Relaxed structures from a DFT study of the MnP-type NiSi(010) / 12.3 C atoms per nm² / MnP-type NiSi(010) junction

They can include metastable forms and reference structures, such as a clean host or a free molecule. Learned potentials proposed many of the starting structures, and made any amorphous part.

The stack (7 C, 56 Ni and 56 Si atoms), relaxed in r2SCAN under constraints:
119
Lattice="7.5596 0 0 0.6488 7.5317 0 0 0 38" pbc="T T F"
Si 1.579 0.156 6.5
Si 6.043 0.783 6.5
Ni 2.607 2.285 6.5
Ni 0.378 3.708 6.5
Si 5.683 3.921 6.5
Si 2.587 4.549 6.5
Ni 6.711 6.051 6.5
Ni 4.482 7.474 6.5
Ni 0 0 8.172
Si 4.123 1.502 8.172
Si 1.027 2.13 8.172
Ni 6.333 2.343 8.172
Ni 4.104 3.766 8.172
Si 0.668 5.268 8.172
Si 5.132 5.895 8.172
Ni 2.878 6.109 8.172
Si 1.579 0.156 9.844
Si 6.043 0.783 9.844
Ni 2.607 2.285 9.844
Ni 0.378 3.708 9.844
Si 5.683 3.921 9.844
Si 2.587 4.549 9.844
Ni 6.711 6.051 9.844
Ni 4.482 7.474 9.844
Ni 0.001 0.01 11.535
Si 4.133 1.504 11.512
Si 1.032 2.1 11.505
Ni 6.332 2.34 11.496
Ni 4.095 3.774 11.516
Si 0.685 5.292 11.484
Si 5.129 5.899 11.504
Ni 2.873 6.118 11.513
Ni 0.38 3.702 13.083
Si 5.721 3.957 13.126
Si 1.59 0.122 13.24
Si 6.018 0.79 13.203
Ni 2.604 2.272 13.179
Si 2.572 4.562 13.203
Ni 6.729 6.061 13.163
Ni 4.472 7.463 13.164
Ni 4.138 3.788 14.703
Ni 0.022 0.032 14.847
Si 0.958 2.124 14.766
Ni 6.257 2.342 14.833
Si 0.653 5.207 14.836
Si 4.057 1.498 14.863
Si 5.155 6.007 14.866
Ni 2.847 6.078 14.9
Si 2.512 3.908 16.321
Si 5.759 4.135 16.315
Ni 0.335 3.527 16.372
Ni 6.904 6.171 16.417
Ni 4.103 0.011 16.568
Si 6.18 0.986 16.704
Ni 4.185 2.499 16.956
Si 1.433 6.711 17.018
C 2.784 5.486 17.235
C 7.566 1.651 17.894
C 4.024 5.602 17.947
C 4.876 4.364 17.974
C 1.068 0.675 18.059
Si 2.876 1.047 18.358
C 7.636 2.992 18.457
C 4.378 6.866 18.578
Si 6.148 3.95 19.25
Ni 3.854 2.966 19.348
Ni 0.617 6.958 19.347
Ni 2.659 5.372 19.397
Ni 6.263 1.653 19.546
Si 1.617 3.376 19.516
Si 5.957 7.074 19.508
Si 4.598 1.495 21.044
Si 1.16 5.353 21.028
Ni 6.462 5.398 20.97
Si 0.235 0.856 21.109
Ni 2.361 1.773 21.076
Si 4.186 4.576 21.058
Ni 4.278 6.863 21.151
Ni 7.719 3.148 21.276
Si 2.102 0.16 22.69
Ni 6.205 1.63 22.731
Si 6.147 3.929 22.743
Ni 2.753 5.422 22.75
Si 5.848 7.03 22.721
Ni 4.004 3.059 22.79
Si 1.783 3.31 22.777
Ni 8.083 6.822 22.774
Si 0.179 0.872 24.404
Si 4.641 1.467 24.408
Ni 2.386 1.7 24.409
Ni 7.707 3.133 24.377
Si 4.283 4.643 24.422
Si 1.176 5.253 24.413
Ni 6.479 5.479 24.422
Ni 4.249 6.899 24.391
Si 2.089 0.142 26.071
Ni 6.212 1.644 26.071
Ni 3.983 3.067 26.071
Si 1.729 3.28 26.071
Si 6.193 3.908 26.071
Ni 2.757 5.41 26.071
Ni 8.087 6.833 26.071
Si 5.833 7.046 26.071
Si 0.169 0.861 27.743
Si 4.633 1.488 27.743
Ni 2.379 1.702 27.743
Ni 7.71 3.125 27.743
Si 4.273 4.627 27.743
Si 1.177 5.254 27.743
Ni 6.483 5.468 27.743
Ni 4.254 6.891 27.743
Si 2.089 0.142 29.415
Ni 6.212 1.644 29.415
Ni 3.983 3.067 29.415
Si 1.729 3.28 29.415
Si 6.193 3.908 29.415
Ni 2.757 5.41 29.415
Ni 8.087 6.833 29.415
Si 5.833 7.046 29.415

The stack (7 C, 58 Ni and 58 Si atoms), relaxed in r2SCAN under constraints:
123
Lattice="7.5596 0 0 0.6488 7.5317 0 0 0 38" pbc="T T F"
Si 1.579 0.156 6.5
Si 6.043 0.783 6.5
Ni 2.607 2.285 6.5
Ni 0.378 3.708 6.5
Si 5.683 3.921 6.5
Si 2.587 4.549 6.5
Ni 6.711 6.051 6.5
Ni 4.482 7.474 6.5
Ni 0 0 8.172
Si 4.123 1.502 8.172
Si 1.027 2.13 8.172
Ni 6.333 2.343 8.172
Ni 4.104 3.766 8.172
Si 0.668 5.268 8.172
Si 5.132 5.895 8.172
Ni 2.878 6.109 8.172
Si 1.579 0.156 9.844
Si 6.043 0.783 9.844
Ni 2.607 2.285 9.844
Ni 0.378 3.708 9.844
Si 5.683 3.921 9.844
Si 2.587 4.549 9.844
Ni 6.711 6.051 9.844
Ni 4.482 7.474 9.844
Ni 7.549 0.004 11.502
Si 4.137 1.502 11.511
Si 1.024 2.122 11.496
Ni 6.326 2.343 11.511
Ni 4.108 3.768 11.52
Si 0.657 5.283 11.503
Si 5.142 5.891 11.531
Ni 2.884 6.114 11.508
Ni 0.354 3.683 13.112
Si 1.595 0.165 13.152
Si 6.063 0.784 13.215
Ni 2.626 2.298 13.156
Si 5.671 3.909 13.227
Si 2.578 4.543 13.167
Ni 6.687 6.041 13.244
Ni 4.501 7.489 13.197
Ni 0.049 0.017 14.832
Si 0.995 2.083 14.758
Si 0.684 5.25 14.754
Ni 2.844 6.121 14.785
Si 4.125 1.513 14.853
Ni 4.158 3.84 14.91
Si 5.067 6.055 14.931
Ni 6.287 2.265 14.967
Ni 2.605 2.255 16.272
Ni 0.484 3.615 16.366
Si 5.911 4.156 16.449
Si 2.534 4.59 16.477
Si 1.639 0.096 16.592
Si 6.083 0.506 16.64
C 5.839 6.209 16.712
Ni 7.973 6.047 16.932
C 4.967 1.165 18.038
C 5.024 3.809 18.042
C 5.08 6.295 17.981
Si 1.485 2.021 18.207
Ni 6.823 2.771 18.346
Ni 2.618 5.986 18.315
Ni 0.086 0.332 18.54
C 4.82 2.504 18.605
Si 1.01 4.37 18.584
C 4.574 5.086 18.611
C 4.386 0.026 18.702
Si 0.891 6.265 20.188
Ni 3.224 0.269 20.277
Si 7.422 1.824 20.341
Ni 1.976 2.745 20.334
Si 3.927 5.523 20.321
Ni 6.154 6.542 20.274
Si 4.154 2.414 20.357
Ni 7.399 4.133 20.493
Si 4.837 0.482 21.911
Si 1.75 1.122 21.932
Ni 5.851 2.605 21.941
Ni 3.666 4.03 21.948
Si 5.844 4.926 21.913
Ni 2.413 6.381 21.941
Ni 7.099 0.271 21.976
Si 1.438 4.277 22.006
Ni 3.266 0.331 23.616
Si 7.391 1.835 23.614
Si 4.299 2.45 23.62
Ni 2.049 2.668 23.642
Ni 7.364 4.104 23.605
Si 3.944 5.595 23.623
Si 0.837 6.237 23.615
Ni 6.134 6.453 23.623
Ni 7.1 0.273 25.287
Si 4.844 0.491 25.288
Si 1.747 1.107 25.294
Ni 5.877 2.618 25.283
Ni 3.643 4.034 25.294
Si 1.384 4.257 25.282
Si 5.85 4.881 25.284
Ni 2.419 6.379 25.289
Ni 3.265 0.333 26.955
Si 7.389 1.835 26.955
Si 4.293 2.462 26.955
Ni 2.039 2.676 26.955
Ni 7.369 4.099 26.955
Si 3.933 5.601 26.955
Si 0.837 6.228 26.955
Ni 6.143 6.442 26.955
Ni 7.098 0.275 28.627
Si 4.844 0.488 28.627
Si 1.748 1.116 28.627
Ni 5.872 2.618 28.627
Ni 3.643 4.041 28.627
Si 1.389 4.254 28.627
Si 5.853 4.882 28.627
Ni 2.416 6.384 28.627
Ni 3.265 0.333 30.299
Si 7.389 1.835 30.299
Si 4.293 2.462 30.299
Ni 2.039 2.676 30.299
Ni 7.369 4.099 30.299
Si 3.933 5.601 30.299
Si 0.837 6.228 30.299
Ni 6.143 6.442 30.299

The stack (7 C, 60 Ni and 60 Si atoms), relaxed in r2SCAN under constraints:
127
Lattice="7.5596 0 0 0.6488 7.5317 0 0 0 38" pbc="T T F"
Si 1.579 0.156 6.5
Si 6.043 0.783 6.5
Ni 2.607 2.285 6.5
Ni 0.378 3.708 6.5
Si 5.683 3.921 6.5
Si 2.587 4.549 6.5
Ni 6.711 6.051 6.5
Ni 4.482 7.474 6.5
Ni 0 0 8.172
Si 4.123 1.502 8.172
Si 1.027 2.13 8.172
Ni 6.333 2.343 8.172
Ni 4.104 3.766 8.172
Si 0.668 5.268 8.172
Si 5.132 5.895 8.172
Ni 2.878 6.109 8.172
Si 1.579 0.156 9.844
Si 6.043 0.783 9.844
Ni 2.607 2.285 9.844
Ni 0.378 3.708 9.844
Si 5.683 3.921 9.844
Si 2.587 4.549 9.844
Ni 6.711 6.051 9.844
Ni 4.482 7.474 9.844
Si 4.118 1.508 11.516
Si 1.017 2.125 11.519
Ni 6.327 2.354 11.51
Ni 4.096 3.777 11.511
Si 0.681 5.26 11.513
Si 5.127 5.896 11.5
Ni 2.872 6.109 11.505
Ni 0.652 7.53 11.5
Ni 6.728 6.055 13.145
Si 1.58 0.112 13.203
Si 6.064 0.771 13.163
Ni 2.584 2.278 13.173
Ni 0.376 3.728 13.19
Si 5.673 3.954 13.194
Si 2.578 4.565 13.214
Ni 4.486 7.455 13.165
Si 4.204 1.583 14.728
Ni 6.336 2.364 14.731
Si 0.976 2.096 14.815
Ni 4.072 3.824 14.81
Si 5.156 5.87 14.822
Si 0.63 5.279 14.894
Ni 0.653 7.519 14.884
Ni 2.83 6.073 14.951
Ni 3.842 0.024 16.299
Ni 2.656 2.19 16.272
Si 6.031 0.796 16.415
Ni 0.324 3.685 16.357
Si 1.574 0.145 16.546
Ni 6.767 6.116 16.508
Si 2.496 4.354 16.606
Ni 5.138 2.756 16.98
Ni 4.441 5.311 16.955
Si 6.228 4.431 17.914
Si 3.643 1.366 18.14
C 1.832 7.182 18.414
Ni 5.767 7.238 18.603
Ni 3.722 3.819 18.719
Si 7.801 6.24 18.738
Si 3.467 6.181 18.774
C 7.653 1.979 19.088
C 1.099 0.923 19.19
Si 5.761 1.966 19.151
C 0.757 3.233 19.225
C 7.55 4.485 19.3
C 2.379 1.583 19.525
C 2.116 3.04 19.605
Si 6.626 7.401 20.814
Ni 3.748 5.922 21.002
Ni 1.364 7.328 21.031
Si 2.902 0.624 21.111
Ni 4.978 3.377 21.086
Si 2.811 3.817 21.126
Si 7.033 4.277 21.115
Ni 7.036 1.967 21.155
Si 5.182 5.066 22.623
Si 2.054 5.735 22.558
Ni 7.361 5.939 22.641
Ni 5.153 7.338 22.627
Si 1.056 1.32 22.694
Si 5.5 1.874 22.726
Ni 3.268 2.157 22.733
Ni 1.046 3.594 22.686
Si 2.975 0.57 24.348
Ni 4.885 3.523 24.336
Si 2.622 3.751 24.338
Si 7.089 4.371 24.322
Ni 3.648 5.846 24.291
Ni 1.421 7.263 24.341
Si 6.717 7.472 24.333
Ni 7.102 2.091 24.373
Si 1.067 1.302 26.005
Si 5.515 1.928 26.006
Ni 3.266 2.152 26.004
Ni 1.043 3.575 26.003
Si 5.163 5.076 25.999
Si 2.081 5.699 25.994
Ni 7.377 5.914 26.007
Ni 5.141 7.334 26.013
Si 2.981 0.586 27.671
Ni 7.105 2.088 27.671
Ni 4.876 3.511 27.671
Si 2.622 3.724 27.671
Si 7.086 4.352 27.671
Ni 3.649 5.854 27.671
Ni 1.42 7.277 27.671
Si 6.726 7.49 27.671
Si 1.062 1.305 29.343
Si 5.526 1.932 29.343
Ni 3.272 2.146 29.343
Ni 1.043 3.569 29.343
Si 5.166 5.071 29.343
Si 2.07 5.698 29.343
Ni 7.376 5.912 29.343
Ni 5.147 7.335 29.343
Si 2.981 0.586 31.015
Ni 7.105 2.088 31.015
Ni 4.876 3.511 31.015
Si 2.622 3.724 31.015
Si 7.086 4.352 31.015
Ni 3.649 5.854 31.015
Ni 1.42 7.277 31.015
Si 6.726 7.49 31.015

The stack (7 C, 58 Ni and 58 Si atoms), relaxed in r2SCAN under constraints:
123
Lattice="7.5596 0 0 0.6488 7.5317 0 0 0 38" pbc="T T F"
Si 1.579 0.156 6.5
Si 6.043 0.783 6.5
Ni 2.607 2.285 6.5
Ni 0.378 3.708 6.5
Si 5.683 3.921 6.5
Si 2.587 4.549 6.5
Ni 6.711 6.051 6.5
Ni 4.482 7.474 6.5
Ni 0 0 8.172
Si 4.123 1.502 8.172
Si 1.027 2.13 8.172
Ni 6.333 2.343 8.172
Ni 4.104 3.766 8.172
Si 0.668 5.268 8.172
Si 5.132 5.895 8.172
Ni 2.878 6.109 8.172
Si 1.579 0.156 9.844
Si 6.043 0.783 9.844
Ni 2.607 2.285 9.844
Ni 0.378 3.708 9.844
Si 5.683 3.921 9.844
Si 2.587 4.549 9.844
Ni 6.711 6.051 9.844
Ni 4.482 7.474 9.844
Ni 0.006 0.001 11.507
Si 4.11 1.497 11.516
Si 1.04 2.135 11.513
Ni 6.339 2.353 11.495
Ni 4.1 3.763 11.517
Si 0.683 5.263 11.51
Si 5.114 5.887 11.508
Ni 2.869 6.112 11.538
Si 6.012 0.78 13.11
Ni 6.702 6.035 13.143
Si 1.564 0.192 13.192
Ni 2.617 2.266 13.177
Ni 0.39 3.714 13.167
Si 5.691 3.904 13.184
Si 2.599 4.531 13.209
Ni 4.484 7.477 13.214
Ni 7.454 0.047 14.845
Ni 6.393 2.331 14.79
Ni 4.155 3.688 14.845
Ni 2.872 6.187 14.8
Si 1.054 2.187 14.883
Si 0.645 5.31 14.86
Si 5.113 5.848 14.853
Si 4.189 1.299 15.058
C 5.784 0.612 15.807
Ni 2.684 2.338 16.444
Si 2.582 4.592 16.366
Si 1.674 0.268 16.451
Si 5.811 3.815 16.476
Ni 0.475 3.804 16.557
Ni 6.567 6.062 16.605
Si 6.221 0.848 17.54
Ni 3.008 6.163 17.914
C 5.099 6 18.002
C 4.919 3.462 18.11
Si 0.851 5.383 18.243
C 4.515 0.986 18.303
C 3.948 2.326 18.284
C 4.582 7.246 18.447
Ni 0.526 0.168 18.526
Si 1.724 2.284 18.461
Ni 7.029 2.682 18.618
C 4.506 4.818 18.56
Si 2.275 0.179 20.059
Ni 1.127 3.944 20.086
Si 3.369 4.703 20.128
Si 6.716 0.967 20.239
Ni 3.186 2.404 20.205
Si 6.376 4.129 20.217
Ni 7.444 6.194 20.244
Ni 4.551 0.205 20.294
Ni 4.788 3.964 21.846
Si 1.377 5.432 21.815
Si 5.804 6.101 21.8
Ni 3.552 6.291 21.802
Ni 0.697 0.177 21.852
Si 4.795 1.738 21.86
Si 1.714 2.295 21.857
Ni 7.045 2.549 21.866
Ni 4.525 0.131 23.521
Si 2.279 0.345 23.499
Si 6.728 0.966 23.497
Ni 3.301 2.483 23.545
Ni 1.077 3.897 23.521
Si 6.381 4.128 23.5
Si 3.269 4.75 23.499
Ni 7.4 6.236 23.484
Ni 0.689 0.194 25.165
Si 4.819 1.694 25.181
Si 1.713 2.313 25.182
Ni 7.018 2.536 25.168
Ni 4.798 3.965 25.169
Si 1.362 5.466 25.171
Si 5.828 6.087 25.169
Ni 3.569 6.304 25.176
Ni 4.525 0.133 26.841
Si 2.271 0.347 26.841
Si 6.735 0.974 26.841
Ni 3.298 2.476 26.841
Ni 1.069 3.899 26.841
Si 6.375 4.112 26.841
Si 3.279 4.74 26.841
Ni 7.403 6.242 26.841
Ni 0.692 0.191 28.513
Si 4.815 1.693 28.513
Si 1.719 2.321 28.513
Ni 7.025 2.534 28.513
Ni 4.796 3.957 28.513
Si 1.36 5.459 28.513
Si 5.823 6.086 28.513
Ni 3.57 6.3 28.513
Ni 4.525 0.133 30.185
Si 2.271 0.347 30.185
Si 6.735 0.974 30.185
Ni 3.298 2.476 30.185
Ni 1.069 3.899 30.185
Si 6.375 4.112 30.185
Si 3.279 4.74 30.185
Ni 7.403 6.242 30.185

One of the parted halves (6 C, 28 Ni and 29 Si atoms), relaxed in r2SCAN with the first 24 atoms held:
63
Lattice="7.5596 0 0 0.6488 7.5317 0 0 0 38" pbc="T T F"
Si 1.579 0.156 6.5
Si 6.043 0.783 6.5
Ni 2.607 2.285 6.5
Ni 0.378 3.708 6.5
Si 5.683 3.921 6.5
Si 2.587 4.549 6.5
Ni 6.711 6.051 6.5
Ni 4.482 7.474 6.5
Ni 0 0 8.172
Si 4.123 1.502 8.172
Si 1.027 2.13 8.172
Ni 6.333 2.343 8.172
Ni 4.104 3.766 8.172
Si 0.668 5.268 8.172
Si 5.132 5.895 8.172
Ni 2.878 6.109 8.172
Si 1.579 0.156 9.844
Si 6.043 0.783 9.844
Ni 2.607 2.285 9.844
Ni 0.378 3.708 9.844
Si 5.683 3.921 9.844
Si 2.587 4.549 9.844
Ni 6.711 6.051 9.844
Ni 4.482 7.474 9.844
Ni 0.009 0.002 11.521
Si 4.12 1.512 11.517
Si 1.021 2.123 11.502
Ni 6.329 2.35 11.485
Ni 4.103 3.782 11.526
Si 0.671 5.277 11.519
Si 5.15 5.894 11.526
Ni 2.88 6.115 11.5
Si 6.036 0.751 13.139
Si 1.6 0.108 13.224
Ni 2.588 2.342 13.151
Ni 0.373 3.704 13.165
Si 5.698 3.938 13.184
Si 2.594 4.61 13.23
Ni 6.712 6.035 13.246
Ni 4.481 7.441 13.168
Si 4.125 1.557 14.635
Si 0.976 2.129 14.749
Ni 6.254 2.31 14.803
Ni 4.202 3.909 14.841
Ni 8.186 7.509 14.767
Si 0.7 5.198 14.899
Ni 2.802 6.078 14.932
Si 5.107 6.054 14.99
Ni 2.697 2.415 16.15
Si 6 3.91 16.55
Ni 6.869 5.967 16.5
Si 5.566 1.05 16.668
Ni 7.606 1.639 16.728
C 5.237 7.059 16.672
Ni 0.773 3.939 16.879
Si 2.899 4.604 17.011
Si 1.206 7.061 16.999
C 2.911 6.446 17.177
C 3.993 7.353 17.331
C 4.36 3.493 17.398
C 4.256 2.08 17.563
C 3.139 1.221 17.815
Si 1.524 2.111 18.229

One of the parted halves (1 C, 29 Ni and 28 Si atoms), relaxed in r2SCAN with the first 24 atoms held:
58
Lattice="7.5596 0 0 0.6488 7.5317 0 0 0 38" pbc="T T F"
Si 1.789 0.121 26.381
Si 6.253 0.748 26.381
Ni 2.817 2.251 26.381
Ni 0.587 3.673 26.381
Si 5.893 3.887 26.381
Si 2.797 4.514 26.381
Ni 6.921 6.016 26.381
Ni 4.692 7.439 26.381
Si 4.333 1.468 28.053
Si 1.237 2.095 28.053
Ni 6.543 2.308 28.053
Ni 4.314 3.731 28.053
Si 0.878 5.233 28.053
Si 5.342 5.861 28.053
Ni 3.088 6.074 28.053
Ni 0.859 7.497 28.053
Si 1.789 0.121 29.725
Si 6.253 0.748 29.725
Ni 2.817 2.251 29.725
Ni 0.587 3.673 29.725
Si 5.893 3.887 29.725
Si 2.797 4.514 29.725
Ni 6.921 6.016 29.725
Ni 4.692 7.439 29.725
C 6.657 2.492 19.133
Ni 0.609 1.306 19.245
Si 6.028 0.777 19.569
Si 5.79 4.024 19.582
Si 2.554 7.14 19.579
Si 2.701 4.562 19.717
Ni 2.827 2.245 19.841
Ni 0.585 3.69 19.793
Ni 6.898 6.002 19.877
Ni 4.725 7.375 19.967
Ni 4.295 3.77 21.337
Ni 0.858 7.496 21.344
Si 4.313 1.515 21.384
Si 1.223 2.095 21.37
Ni 6.492 2.32 21.38
Si 0.897 5.233 21.375
Si 5.344 5.82 21.455
Ni 3.106 6.057 21.543
Si 1.754 0.153 23.018
Si 6.262 0.753 23.016
Si 5.89 3.859 23.026
Ni 2.812 2.235 23.063
Ni 0.583 3.66 23.069
Si 2.777 4.467 23.08
Ni 6.93 6.015 23.066
Ni 4.693 7.456 23.072
Si 4.346 1.469 24.717
Si 1.229 2.086 24.726
Ni 6.538 2.311 24.728
Ni 4.318 3.728 24.724
Si 0.876 5.235 24.72
Si 5.339 5.856 24.71
Ni 3.078 6.08 24.685
Ni 0.849 7.505 24.722

One of the parted halves (7 C, 28 Ni and 29 Si atoms), relaxed in r2SCAN with the first 24 atoms held:
64
Lattice="7.5596 0 0 0.6488 7.5317 0 0 0 38" pbc="T T F"
Si 1.579 0.156 6.5
Si 6.043 0.783 6.5
Ni 2.607 2.285 6.5
Ni 0.378 3.708 6.5
Si 5.683 3.921 6.5
Si 2.587 4.549 6.5
Ni 6.711 6.051 6.5
Ni 4.482 7.474 6.5
Ni 0 0 8.172
Si 4.123 1.502 8.172
Si 1.027 2.13 8.172
Ni 6.333 2.343 8.172
Ni 4.104 3.766 8.172
Si 0.668 5.268 8.172
Si 5.132 5.895 8.172
Ni 2.878 6.109 8.172
Si 1.579 0.156 9.844
Si 6.043 0.783 9.844
Ni 2.607 2.285 9.844
Ni 0.378 3.708 9.844
Si 5.683 3.921 9.844
Si 2.587 4.549 9.844
Ni 6.711 6.051 9.844
Ni 4.482 7.474 9.844
Ni 7.548 0.014 11.528
Si 4.13 1.511 11.496
Si 1.043 2.141 11.504
Ni 6.34 2.352 11.484
Ni 4.121 3.76 11.503
Si 0.629 5.268 11.539
Si 5.135 5.893 11.534
Ni 2.857 6.111 11.547
Si 5.974 0.814 13.15
Si 2.568 4.455 13.09
Si 1.57 0.274 13.159
Ni 2.643 2.264 13.2
Ni 0.394 3.645 13.199
Si 5.73 3.912 13.173
Ni 6.671 6.045 13.235
Ni 4.49 7.509 13.163
Ni 2.857 6.128 14.45
Ni 7.45 0.015 14.658
Ni 4.206 3.807 14.797
Si 0.731 5.276 14.82
Ni 6.311 2.305 14.897
Si 4.15 1.355 15.022
Si 1.029 2.203 14.993
Si 5.041 6.059 14.957
Ni 1.599 0.377 16.286
Si 2.771 4.863 16.299
Ni 2.791 2.618 16.424
Ni 6.753 5.952 16.356
Si 5.893 3.856 16.532
C 5.138 7.42 16.487
Si 6.248 0.713 16.57
Ni 0.68 4.004 16.788
C 2.944 6.338 17.435
C 3.89 7.419 17.395
C 4.621 3.12 17.674
Si 1.064 6.402 17.757
C 7.571 0.657 17.858
Si 1.137 2.059 18.043
C 2.913 1.195 18.051
C 3.925 2.15 18.072

One of the parted halves (29 Ni and 28 Si atoms), relaxed in r2SCAN with the first 24 atoms held:
57
Lattice="7.5596 0 0 0.6488 7.5317 0 0 0 38" pbc="T T F"
Si 1.789 0.121 26.381
Si 6.253 0.748 26.381
Ni 2.817 2.251 26.381
Ni 0.587 3.673 26.381
Si 5.893 3.887 26.381
Si 2.797 4.514 26.381
Ni 6.921 6.016 26.381
Ni 4.692 7.439 26.381
Si 4.333 1.468 28.053
Si 1.237 2.095 28.053
Ni 6.543 2.308 28.053
Ni 4.314 3.731 28.053
Si 0.878 5.233 28.053
Si 5.342 5.861 28.053
Ni 3.088 6.074 28.053
Ni 0.859 7.497 28.053
Si 1.789 0.121 29.725
Si 6.253 0.748 29.725
Ni 2.817 2.251 29.725
Ni 0.587 3.673 29.725
Si 5.893 3.887 29.725
Si 2.797 4.514 29.725
Ni 6.921 6.016 29.725
Ni 4.692 7.439 29.725
Ni 0.368 1.489 19.33
Si 2.506 7.504 19.641
Si 6.015 0.646 19.722
Si 5.988 3.933 19.715
Si 2.762 4.546 19.714
Ni 2.748 2.239 19.811
Ni 0.666 3.763 19.793
Ni 6.947 5.965 19.878
Ni 4.668 7.339 19.887
Si 4.275 1.48 21.341
Ni 4.324 3.736 21.31
Si 1.206 2.133 21.403
Ni 6.503 2.294 21.376
Si 0.906 5.255 21.414
Si 5.346 5.832 21.414
Ni 3.093 6.063 21.431
Ni 0.856 7.501 21.393
Si 1.778 0.144 23.027
Si 6.237 0.742 23.029
Si 5.889 3.866 23.018
Si 2.804 4.498 23.048
Ni 2.821 2.251 23.062
Ni 0.587 3.669 23.083
Ni 6.92 6.011 23.079
Ni 4.686 7.442 23.06
Si 4.34 1.467 24.717
Si 1.233 2.085 24.725
Ni 6.534 2.311 24.713
Ni 4.315 3.732 24.713
Si 0.888 5.242 24.726
Si 5.333 5.854 24.718
Ni 3.08 6.083 24.705
Ni 0.852 7.506 24.718

One of the parted halves (7 C, 29 Ni and 29 Si atoms), relaxed in r2SCAN with the first 24 atoms held:
65
Lattice="7.5596 0 0 0.6488 7.5317 0 0 0 38" pbc="T T F"
Si 1.579 0.156 6.5
Si 6.043 0.783 6.5
Ni 2.607 2.285 6.5
Ni 0.378 3.708 6.5
Si 5.683 3.921 6.5
Si 2.587 4.549 6.5
Ni 6.711 6.051 6.5
Ni 4.482 7.474 6.5
Ni 0 0 8.172
Si 4.123 1.502 8.172
Si 1.027 2.13 8.172
Ni 6.333 2.343 8.172
Ni 4.104 3.766 8.172
Si 0.668 5.268 8.172
Si 5.132 5.895 8.172
Ni 2.878 6.109 8.172
Si 1.579 0.156 9.844
Si 6.043 0.783 9.844
Ni 2.607 2.285 9.844
Ni 0.378 3.708 9.844
Si 5.683 3.921 9.844
Si 2.587 4.549 9.844
Ni 6.711 6.051 9.844
Ni 4.482 7.474 9.844
Ni 7.549 0.014 11.506
Si 4.129 1.5 11.501
Si 1.039 2.134 11.525
Ni 6.33 2.356 11.501
Ni 4.112 3.752 11.482
Si 0.622 5.282 11.532
Si 5.132 5.891 11.525
Ni 2.864 6.097 11.548
Si 2.584 4.432 13.095
Si 1.569 0.185 13.166
Si 6.027 0.824 13.174
Ni 2.645 2.233 13.213
Ni 0.359 3.689 13.18
Si 5.671 3.949 13.184
Ni 6.648 6.071 13.235
Ni 4.497 7.496 13.171
Ni 2.886 6.044 14.511
Ni 7.486 0.05 14.748
Si 0.704 5.342 14.749
Si 0.988 2.042 14.817
Si 4.238 1.462 14.912
Ni 6.331 2.404 14.889
Ni 4.204 3.826 14.916
Si 5.059 6.169 15.061
Ni 2.599 2.343 16.257
Ni 0.464 3.739 16.322
Si 2.585 4.602 16.264
C 4.509 0.16 16.439
Ni 6.849 6.083 16.433
Si 6.3 0.865 16.579
Si 5.791 3.995 16.581
C 3.364 0.509 17.331
C 2.474 5.914 17.619
C 2.946 7.155 17.628
Ni 1.074 7.424 17.617
C 3.207 1.777 18.095
Si 1.283 1.965 18.13
Si 0.654 5.206 18.102
C 4.262 2.605 18.289
C 5.329 3.303 18.285
Ni 7.222 3.332 18.674

One of the parted halves (28 Ni and 28 Si atoms), relaxed in r2SCAN with the first 24 atoms held:
56
Lattice="7.5596 0 0 0.6488 7.5317 0 0 0 38" pbc="T T F"
Si 1.789 0.121 26.381
Si 6.253 0.748 26.381
Ni 2.817 2.251 26.381
Ni 0.587 3.673 26.381
Si 5.893 3.887 26.381
Si 2.797 4.514 26.381
Ni 6.921 6.016 26.381
Ni 4.692 7.439 26.381
Si 4.333 1.468 28.053
Si 1.237 2.095 28.053
Ni 6.543 2.308 28.053
Ni 4.314 3.731 28.053
Si 0.878 5.233 28.053
Si 5.342 5.861 28.053
Ni 3.088 6.074 28.053
Ni 0.859 7.497 28.053
Si 1.789 0.121 29.725
Si 6.253 0.748 29.725
Ni 2.817 2.251 29.725
Ni 0.587 3.673 29.725
Si 5.893 3.887 29.725
Si 2.797 4.514 29.725
Ni 6.921 6.016 29.725
Ni 4.692 7.439 29.725
Si 1.834 0.193 19.768
Si 6.177 0.71 19.768
Si 5.94 3.96 19.77
Si 2.72 4.474 19.771
Ni 2.83 2.23 19.854
Ni 0.606 3.658 19.854
Ni 6.934 5.997 19.854
Ni 4.71 7.425 19.853
Si 4.323 1.481 21.381
Si 1.225 2.105 21.381
Ni 6.534 2.299 21.385
Ni 4.325 3.739 21.384
Si 0.868 5.247 21.381
Si 5.328 5.873 21.381
Ni 3.078 6.066 21.384
Ni 0.869 7.505 21.385
Si 1.793 0.128 23.037
Si 6.244 0.746 23.037
Si 5.898 3.894 23.036
Si 2.789 4.512 23.037
Ni 2.817 2.252 23.076
Ni 0.588 3.672 23.076
Ni 6.921 6.017 23.076
Ni 4.691 7.438 23.077
Si 4.343 1.474 24.724
Si 1.23 2.087 24.724
Ni 6.536 2.314 24.712
Ni 4.311 3.739 24.712
Si 0.888 5.239 24.724
Si 5.335 5.853 24.724
Ni 3.08 6.08 24.712
Ni 0.855 7.504 24.712
